Relaxed point defects in TaRu7 (P-6m2)

Each is one defect in a periodic cell, named by the atoms that it adds and removes. Nearby atoms may have rearranged, and its site needn't be the most stable one. Unless it was free, the lattice is the bulk crystal's, which may come from another functional.

Cu in place of one Ta atom (CuRu42Ta5), relaxed in r2SCAN:
48
Lattice="8.1999 4.7342 0 -8.1999 4.7342 0 2.7333 4.7342 8.6611" pbc="T T T"
Cu 0 0 0
Ru -4.146 2.394 0
Ru -1.33 2.355 0.006
Ru 4.146 2.394 0
Ru -5.495 4.709 0.006
Ta -2.733 4.734 0.013
Ru 0 4.681 0
Ru -1.374 7.139 0.006
Ru 2.726 3.108 2.147
Ru 4.146 5.541 2.147
Ru 6.853 5.512 2.147
Ru 1.328 5.554 2.147
Ru 0 7.913 2.147
Ru 1.347 10.246 2.147
Ru -0.002 3.163 2.17
Ru -4.142 5.542 2.159
Ru -1.329 5.551 2.159
Ru 5.472 7.844 2.159
Ru -2.738 7.885 2.17
Ru 2.741 7.889 2.17
Ta 2.733 4.734 4.233
Ru 1.353 2.375 4.331
Ta -2.733 4.734 4.331
Ru -1.389 7.124 4.308
Ru 1.38 7.109 4.331
Ru 6.864 7.109 4.308
Ru 2.724 9.438 4.308
Ru -2.733 9.453 4.331
Ru 0.009 4.703 4.353
Ru -4.078 7.124 4.353
Ru 4.069 7.109 4.353
Ta 0 9.468 4.428
Ru -1.324 5.542 6.502
Ru 1.386 5.512 6.514
Ru 4.081 5.512 6.514
Ru 0.007 7.842 6.515
Ru 5.462 7.844 6.502
Ru -5.467 7.913 6.514
Ru -2.728 7.885 6.491
Ru 2.735 7.898 6.491
Ru 8.193 7.889 6.491
Ru -1.412 10.275 6.515
Ru 1.405 10.288 6.515
Ru 4.063 10.285 6.502
Ta 5.467 9.468 8.648
Ru 4.064 7.089 8.655
Ru 8.229 9.443 8.655
Ru 4.107 11.873 8.655

Cu in place of one Ru atom (CuRu41Ta6), relaxed in r2SCAN:
48
Lattice="8.1999 4.7342 0 -8.1999 4.7342 0 2.7333 4.7342 8.6611" pbc="T T T"
Cu 1.364 2.368 0
Ru 4.118 2.387 0.004
Ta -2.729 4.731 0
Ru -0.001 4.683 0.003
Ru 5.472 4.699 -0.001
Ru -1.401 7.102 0.01
Ru 1.4 7.114 0.001
Ta 0.002 9.451 0.001
Ru 2.726 3.102 2.184
Ru 0.006 3.152 2.197
Ru -4.141 5.543 2.165
Ru -1.329 5.543 2.17
Ru 1.322 5.542 2.16
Ru -6.792 5.557 2.181
Ru 4.14 5.551 2.158
Ru 6.793 5.559 2.17
Ru -0.001 7.843 2.158
Ru 5.464 7.848 2.17
Ru -2.732 7.891 2.164
Ru 2.737 7.887 2.16
Ta -2.735 4.739 4.334
Ru 0 4.703 4.336
Ta 2.737 4.732 4.331
Ru -4.079 7.125 4.329
Ru -1.394 7.117 4.331
Ru 1.393 7.117 4.325
Ru 4.069 7.12 4.322
Ru 6.856 7.128 4.338
Ru 9.535 7.118 4.339
Ru -2.743 9.439 4.332
Ru 2.721 9.435 4.324
Ta -0.006 9.468 4.327
Ru -1.327 5.548 6.503
Ru 1.328 5.552 6.501
Ru 4.143 5.557 6.477
Ru 0.002 7.848 6.491
Ru 5.458 7.838 6.48
Ru -2.733 7.889 6.497
Ru 2.74 7.887 6.464
Ru 8.204 7.889 6.501
Ru -1.405 10.283 6.496
Ru 1.402 10.281 6.491
Ru 4.049 10.274 6.491
Ru 2.729 12.576 6.504
Ru -1.384 7.131 8.652
Ru 1.41 7.127 8.658
Ru -2.742 9.442 8.657
Ta 5.482 9.475 8.66

Zr in place of one Ta atom (Ru42Ta5Zr), relaxed in r2SCAN:
48
Lattice="8.1999 4.7342 0 -8.1999 4.7342 0 2.7333 4.7342 8.6611" pbc="T T T"
Zr 0 0 0
Ru -4.125 2.382 0
Ru -1.356 2.406 0
Ru 1.356 2.406 0
Ru 4.125 2.382 0
Ru -5.438 4.705 0
Ru 0 4.705 0
Ta 2.733 4.734 0.004
Ru 5.438 4.705 0
Ru -1.406 7.091 0
Ru 1.406 7.091 0
Ru 0 3.144 2.162
Ru 2.737 3.115 2.169
Ru -4.134 5.545 2.169
Ru -1.331 5.541 2.169
Ru 1.329 5.541 2.169
Ru 4.134 5.547 2.169
Ru -6.775 5.557 2.194
Ru 6.775 5.557 2.194
Ru 0 7.823 2.194
Ru -2.723 7.896 2.162
Ru 2.723 7.897 2.162
Ru 5.464 7.85 2.169
Ru 1.336 2.385 4.331
Ta -2.733 4.734 4.331
Ru -0.003 4.702 4.324
Ta 2.733 4.734 4.34
Ru -4.07 7.114 4.324
Ru -1.396 7.114 4.337
Ru 1.398 7.119 4.331
Ru 4.074 7.12 4.324
Ru 6.859 7.12 4.337
Ru -2.733 9.433 4.331
Ru 2.737 9.436 4.337
Ta 0 9.468 4.321
Ru -1.333 5.545 6.492
Ru 1.308 5.557 6.467
Ru 4.158 5.557 6.467
Ru -0.004 7.849 6.492
Ru -2.744 7.896 6.499
Ru 2.734 7.878 6.499
Ru 5.469 7.85 6.492
Ru 8.21 7.897 6.499
Ru -1.401 10.281 6.492
Ru 1.404 10.275 6.492
Ru 4.064 10.276 6.492
Ru 2.734 12.557 6.467
Ta 0 9.468 8.657

Zr in place of one Ru atom (Ru41Ta6Zr), relaxed in r2SCAN:
48
Lattice="8.1999 4.7342 0 -8.1999 4.7342 0 2.7333 4.7342 8.6611" pbc="T T T"
Ta -0.003 0.024 0.02
Ta -2.711 4.725 0.02
Ta 2.714 4.72 0.02
Ru 2.804 3.102 2.165
Zr 0 3.156 2.165
Ru -6.751 5.488 2.165
Ru -4.12 5.535 2.165
Ru 4.12 5.535 2.165
Ru 6.751 5.488 2.165
Ru -1.356 5.612 2.165
Ru 1.356 5.612 2.165
Ru 5.395 7.837 2.165
Ru -2.733 7.89 2.157
Ru 0 7.867 2.165
Ru 2.733 7.89 2.174
Ta -2.714 4.72 4.31
Ta 2.711 4.725 4.31
Ru -4.067 7.11 4.337
Ru -1.391 7.126 4.337
Ru 1.386 7.127 4.347
Ru 4.068 7.105 4.347
Ru -2.742 9.435 4.337
Ru 2.746 9.439 4.347
Ta 0.003 9.493 4.31
Ru -0.007 4.748 4.395
Ru 6.825 7.088 4.395
Ru 1.382 11.835 4.395
Ru -1.353 5.548 6.512
Ru 1.346 5.535 6.496
Ru 4.128 5.523 6.479
Ru -2.733 7.89 6.496
Ru -0.014 7.866 6.479
Ru 2.733 7.89 6.52
Ru 5.467 7.866 6.496
Ru 8.2 7.89 6.472
Ru -1.395 10.257 6.512
Ru 1.388 10.27 6.496
Ru 4.086 10.282 6.479
Ru 2.748 12.6 6.512
Ru 1.351 7.101 8.597
Ru 4.108 7.088 8.597
Ru 8.187 9.439 8.645
Ru 2.741 9.482 8.597
Ru -1.335 11.839 8.645
Ru 1.347 11.861 8.645
Ru -2.724 9.435 8.655
Ru 6.8 11.844 8.655
Ru 4.124 11.86 8.655

Ga in place of one Ta atom (GaRu42Ta5), relaxed in r2SCAN:
48
Lattice="8.1999 4.7342 0 -8.1999 4.7342 0 2.7333 4.7342 8.6611" pbc="T T T"
Ga 0 0 0
Ru -4.14 2.39 0
Ru -1.334 2.368 0.007
Ru 4.14 2.39 0
Ru -5.482 4.705 0.007
Ta -2.733 4.734 0.008
Ru 0 4.688 0
Ru -1.384 7.129 0.007
Ru 2.728 3.11 2.148
Ru 4.142 5.542 2.148
Ru 1.329 5.551 2.148
Ru -0.002 3.165 2.174
Ru -4.14 5.542 2.161
Ru -1.331 5.548 2.161
Ru 6.835 5.522 2.173
Ru 5.47 7.847 2.161
Ru -2.74 7.885 2.174
Ru 0 7.892 2.173
Ru 2.741 7.888 2.174
Ru 1.365 10.257 2.173
Ru 1.354 2.374 4.331
Ta -2.733 4.734 4.331
Ru 0.006 4.705 4.341
Ta 2.733 4.734 4.253
Ru -4.078 7.121 4.341
Ru -1.389 7.121 4.32
Ru 1.379 7.108 4.331
Ru 4.072 7.111 4.341
Ru 6.861 7.111 4.32
Ru 2.728 9.439 4.32
Ru -2.733 9.454 4.331
Ta 0 9.468 4.408
Ru -1.327 5.542 6.5
Ru 1.368 5.523 6.488
Ru 4.098 5.522 6.488
Ru 0.005 7.844 6.513
Ru 5.463 7.847 6.5
Ru -5.467 7.892 6.488
Ru -2.727 7.885 6.487
Ru 2.735 7.899 6.487
Ru 8.192 7.888 6.487
Ru -1.409 10.276 6.513
Ru 1.404 10.285 6.513
Ru 4.064 10.282 6.5
Ru 4.067 7.102 8.654
Ru 8.215 9.44 8.654
Ta 5.467 9.468 8.653
Ru 4.117 11.863 8.654

Ga in place of one Ru atom (GaRu41Ta6), relaxed in r2SCAN:
48
Lattice="8.1999 4.7342 0 -8.1999 4.7342 0 2.7333 4.7342 8.6611" pbc="T T T"
Ga 1.393 2.352 0
Ta -2.73 4.732 0
Ru -0.003 4.701 0.004
Ru 5.474 4.697 0.001
Ru -4.066 7.12 0.006
Ru -1.403 7.095 0.005
Ta -0.019 9.423 0.002
Ru 2.732 3.109 2.2
Ru -0.005 3.159 2.214
Ru -6.795 5.548 2.197
Ru -4.145 5.543 2.163
Ru -1.329 5.54 2.171
Ru 1.324 5.545 2.163
Ru 4.141 5.552 2.159
Ru 6.793 5.557 2.177
Ru 0 7.841 2.162
Ru -2.735 7.892 2.166
Ru 2.73 7.892 2.161
Ru 5.466 7.851 2.171
Ta -2.734 4.743 4.323
Ru 0 4.706 4.342
Ta 2.738 4.731 4.331
Ru -4.077 7.125 4.337
Ru -1.392 7.116 4.331
Ru 1.391 7.116 4.319
Ru 4.069 7.122 4.325
Ru 6.855 7.125 4.336
Ru 9.533 7.118 4.336
Ru -2.742 9.437 4.324
Ru 2.723 9.438 4.325
Ta -0.008 9.464 4.338
Ru 2.728 7.893 6.447
Ru -1.324 5.548 6.499
Ru 1.326 5.55 6.499
Ru 4.14 5.548 6.461
Ru 0.004 7.849 6.49
Ru 5.464 7.845 6.464
Ru -2.736 7.891 6.495
Ru 8.197 7.892 6.5
Ru -1.406 10.286 6.498
Ru 1.401 10.278 6.49
Ru 4.051 10.276 6.484
Ru 2.729 12.575 6.502
Ru -1.38 7.136 8.656
Ru 1.394 7.121 8.658
Ru -2.733 9.43 8.655
Ta 5.497 9.508 8.659
Ru 4.136 11.847 8.66

V in place of one Ta atom (Ru42Ta5V), relaxed in r2SCAN:
48
Lattice="8.1999 4.7342 0 -8.1999 4.7342 0 2.7333 4.7342 8.6611" pbc="T T T"
V 0 0 0
Ru -4.132 2.386 0
Ru -1.325 2.35 0.002
Ru 4.132 2.386 0
Ru -5.502 4.707 0.002
Ta -2.733 4.734 0.006
Ru 0 4.697 0
Ru -1.373 7.146 0.002
Ru -6.827 5.527 2.131
Ru 6.827 5.526 2.131
Ru 0 7.883 2.131
Ru 2.73 3.111 2.16
Ru 0 3.16 2.167
Ru -4.141 5.544 2.161
Ru -1.328 5.548 2.161
Ru 1.329 5.549 2.16
Ru 4.141 5.543 2.16
Ru 5.469 7.845 2.161
Ru -2.736 7.889 2.167
Ru 2.736 7.888 2.167
Ru 1.346 2.379 4.331
Ta -2.733 4.734 4.331
Ru 0.005 4.705 4.34
Ta 2.733 4.734 4.31
Ru -4.077 7.12 4.34
Ru -1.389 7.12 4.321
Ru 1.387 7.113 4.331
Ru 4.072 7.111 4.34
Ru 6.861 7.111 4.321
Ru -2.733 9.445 4.331
Ru 2.728 9.439 4.321
Ta 0 9.468 4.351
Ru -1.326 5.544 6.5
Ru 1.361 5.527 6.53
Ru 4.107 5.526 6.53
Ru 0.004 7.845 6.501
Ru 5.464 7.845 6.5
Ru -2.73 7.889 6.494
Ru 2.733 7.894 6.494
Ru 8.197 7.888 6.494
Ru -1.408 10.277 6.501
Ru 1.404 10.283 6.501
Ru 4.061 10.282 6.5
Ru 2.733 12.617 6.53
Ru 4.058 7.084 8.659
Ru 8.235 9.441 8.659
Ta 5.467 9.468 8.655
Ru 4.106 11.88 8.659

V in place of one Ru atom (Ru41Ta6V), relaxed in r2SCAN:
48
Lattice="8.1999 4.7342 0 -8.1999 4.7342 0 2.7333 4.7342 8.6611" pbc="T T T"
Ru -1.341 2.383 0.008
Ru 1.34 2.381 0.008
Ru -5.463 4.704 0.001
Ru 0.001 4.704 0.008
Ru 1.391 7.119 0.001
Ru 4.072 7.113 0.001
Ru 2.737 3.12 2.167
V 0 3.156 2.165
Ru -6.799 5.538 2.164
Ru -4.136 5.544 2.165
Ru -1.337 5.545 2.167
Ru 1.337 5.545 2.164
Ru 4.136 5.544 2.165
Ru 6.799 5.538 2.167
Ru 0 7.848 2.165
Ru -2.733 7.89 2.16
Ru 2.733 7.89 2.171
Ru 5.462 7.854 2.164
Ru 1.341 2.383 4.322
Ru -0.001 4.704 4.322
Ta 2.727 4.733 4.337
Ru -4.072 7.113 4.33
Ru -1.391 7.119 4.33
Ru 1.391 7.119 4.332
Ru 4.072 7.113 4.332
Ru 6.859 7.115 4.322
Ru -2.737 9.438 4.33
Ru 2.737 9.439 4.332
Ta 0.002 9.474 4.337
Ta 5.47 9.464 4.337
Ru -1.329 5.544 6.498
Ru 1.33 5.544 6.496
Ru 4.137 5.545 6.494
Ru 0.001 7.847 6.494
Ru 5.467 7.848 6.496
Ru -2.733 7.89 6.496
Ru 2.733 7.89 6.52
Ru 8.2 7.89 6.471
Ru -1.404 10.28 6.498
Ru 1.403 10.279 6.496
Ru 4.062 10.279 6.494
Ru 2.733 12.581 6.498
Ta 2.731 4.74 8.655
Ru 8.196 9.439 8.66
Ta 0.006 9.468 8.655
Ta 5.463 9.464 8.655
Ru -1.339 11.847 8.66
Ru 1.343 11.854 8.66

Ag in place of one Ta atom (AgRu42Ta5), relaxed in r2SCAN:
48
Lattice="8.1999 4.7342 0 -8.1999 4.7342 0 2.7333 4.7342 8.6611" pbc="T T T"
Ag 0 0 0
Ru -4.141 2.391 0
Ru -1.349 2.386 0.004
Ru 4.141 2.391 0
Ru -5.459 4.709 0.004
Ta -2.733 4.734 0.009
Ru 0 4.686 0
Ru -1.392 7.107 0.004
Ru 2.728 3.109 2.153
Ru -0.002 3.161 2.17
Ru -6.82 5.532 2.182
Ru -4.14 5.542 2.163
Ru -1.331 5.549 2.163
Ru 4.143 5.543 2.153
Ru 6.819 5.53 2.182
Ru 1.328 5.551 2.153
Ru 5.471 7.846 2.163
Ru -2.736 7.886 2.17
Ru 0.001 7.874 2.182
Ru 2.738 7.89 2.17
Ru 1.351 2.376 4.331
Ta -2.733 4.734 4.331
Ta 2.733 4.734 4.255
Ru -1.392 7.12 4.311
Ru 1.383 7.111 4.331
Ru 6.862 7.114 4.311
Ru -2.733 9.45 4.331
Ru 2.729 9.437 4.311
Ru 0.004 4.703 4.35
Ru -4.075 7.12 4.35
Ru 4.071 7.114 4.35
Ta 0 9.468 4.406
Ru -1.327 5.542 6.498
Ru 1.353 5.532 6.479
Ru 4.114 5.53 6.479
Ru 0.005 7.843 6.508
Ru 5.463 7.846 6.498
Ru -2.731 7.886 6.491
Ru 2.736 7.895 6.491
Ru 8.195 7.89 6.491
Ru -1.41 10.277 6.508
Ru 1.405 10.285 6.508
Ru 4.064 10.283 6.498
Ru 2.732 12.609 6.479
Ru 4.082 7.12 8.657
Ru 8.192 9.444 8.657
Ta 5.467 9.468 8.652
Ru 4.125 11.841 8.657

Ag in place of one Ru atom (AgRu41Ta6), relaxed in r2SCAN:
48
Lattice="8.1999 4.7342 0 -8.1999 4.7342 0 2.7333 4.7342 8.6611" pbc="T T T"
Ag 1.364 2.369 0
Ru 4.143 2.395 0.003
Ta -2.735 4.735 0
Ru -0.027 4.715 0.004
Ru 5.478 4.701 -0.001
Ru -1.401 7.101 0.008
Ru 1.401 7.108 0.001
Ta -0.014 9.414 0.001
Ru 2.755 3.116 2.22
Ru -0.025 3.172 2.225
Ru -4.14 5.542 2.166
Ru -1.329 5.54 2.172
Ru 1.325 5.537 2.155
Ru 4.144 5.547 2.162
Ru 6.798 5.559 2.167
Ru 0.003 7.843 2.16
Ru 5.466 7.849 2.175
Ru -2.737 7.893 2.167
Ru 2.729 7.89 2.162
Ru 1.408 10.258 2.216
Ta -2.731 4.741 4.33
Ru 0.001 4.709 4.341
Ta 2.737 4.732 4.331
Ru -4.074 7.121 4.335
Ru -1.393 7.117 4.331
Ru 1.389 7.113 4.32
Ru 4.068 7.12 4.328
Ru 6.857 7.123 4.336
Ru 9.535 7.119 4.333
Ru -2.737 9.436 4.326
Ru 2.727 9.437 4.325
Ta -0.005 9.463 4.331
Ru 4.145 5.524 6.441
Ru 2.707 7.904 6.436
Ru 5.487 7.854 6.445
Ru -1.324 5.544 6.501
Ru 1.333 5.553 6.506
Ru 0.004 7.849 6.489
Ru -2.737 7.892 6.494
Ru 8.198 7.894 6.499
Ru -1.404 10.283 6.495
Ru 1.402 10.279 6.486
Ru 4.051 10.27 6.494
Ru 2.735 12.574 6.499
Ru -1.383 7.132 8.653
Ru 1.369 7.134 8.657
Ru -2.736 9.417 8.658
Ta 5.507 9.508 8.66

Co in place of one Ta atom (CoRu42Ta5, net moment 0.2 μB), relaxed in r2SCAN:
48
Lattice="8.1999 4.7342 0 -8.1999 4.7342 0 2.7333 4.7342 8.6611" pbc="T T T"
Co 0 0 0
Ru -1.322 2.341 0.002
Ru -4.143 2.392 0
Ru 4.143 2.392 0
Ru -5.511 4.709 0.002
Ta -2.733 4.734 0.015
Ru 0 4.684 0
Ru -1.366 7.153 0.002
Ru 2.724 3.108 2.149
Ru -6.853 5.513 2.121
Ru 4.146 5.54 2.149
Ru 6.853 5.511 2.121
Ru 1.329 5.555 2.149
Ru 0.001 7.913 2.121
Ru -0.002 3.164 2.172
Ru -4.145 5.542 2.157
Ru -1.328 5.553 2.157
Ru 5.473 7.842 2.157
Ru -2.74 7.885 2.172
Ru 2.741 7.888 2.172
Ru 1.351 2.376 4.331
Ta -2.733 4.734 4.331
Ta 2.733 4.734 4.256
Ru -1.388 7.124 4.307
Ru 1.382 7.11 4.331
Ru 6.864 7.109 4.307
Ru 2.724 9.438 4.307
Ru -2.733 9.45 4.331
Ru 0.009 4.704 4.354
Ru -4.078 7.124 4.354
Ru 4.069 7.109 4.354
Ta 0 9.468 4.405
Ru -1.321 5.542 6.504
Ru 1.387 5.513 6.54
Ru 4.081 5.511 6.54
Ru 0.009 7.842 6.512
Ru 5.46 7.842 6.504
Ru -2.727 7.885 6.489
Ru 2.735 7.898 6.489
Ru 8.192 7.888 6.489
Ru -1.413 10.274 6.512
Ru 1.404 10.289 6.512
Ru 4.061 10.288 6.504
Ru 2.732 12.647 6.54
Ta 5.467 9.468 8.646
Ru 4.056 7.075 8.659
Ru 8.245 9.443 8.659
Ru 4.099 11.887 8.659

Co in place of one Ru atom (CoRu41Ta6, net moment 1.3 μB), relaxed in r2SCAN:
48
Lattice="8.1999 4.7342 0 -8.1999 4.7342 0 2.7333 4.7342 8.6611" pbc="T T T"
Ta 0.009 0.01 0.001
Co 1.338 2.384 0
Ru 4.111 2.384 0.002
Ta -2.73 4.732 0
Ru 0.009 4.679 0.002
Ru 5.466 4.701 0
Ru -1.397 7.111 0.005
Ru 1.395 7.119 0
Ru 0.022 3.142 2.166
Ru 2.716 3.102 2.158
Ru -4.14 5.545 2.165
Ru -1.33 5.547 2.167
Ru 1.325 5.545 2.165
Ru -6.794 5.564 2.158
Ru 4.136 5.55 2.16
Ru 6.793 5.551 2.168
Ru -0.003 7.846 2.161
Ru 5.464 7.847 2.165
Ru -2.728 7.887 2.163
Ru 2.742 7.887 2.163
Ru -0.001 4.7 4.33
Ta 2.735 4.733 4.331
Ru -4.077 7.122 4.329
Ru -1.394 7.117 4.331
Ru 1.396 7.119 4.331
Ru 4.073 7.118 4.324
Ru 6.859 7.125 4.331
Ru 9.539 7.116 4.337
Ru -2.74 9.438 4.332
Ru 2.726 9.434 4.33
Ta -0.003 9.47 4.326
Ta 5.464 9.47 4.335
Ru -1.33 5.548 6.5
Ru 1.328 5.548 6.496
Ru 4.139 5.565 6.503
Ru -0.002 7.847 6.494
Ru 5.45 7.836 6.503
Ru -2.728 7.888 6.499
Ru 2.756 7.878 6.495
Ru 8.207 7.885 6.498
Ru -1.406 10.281 6.496
Ru 1.403 10.282 6.496
Ru 4.056 10.278 6.493
Ru 2.728 12.58 6.501
Ru -1.39 7.123 8.656
Ru 1.419 7.12 8.659
Ru -2.742 9.451 8.659
Ta 5.463 9.456 8.66
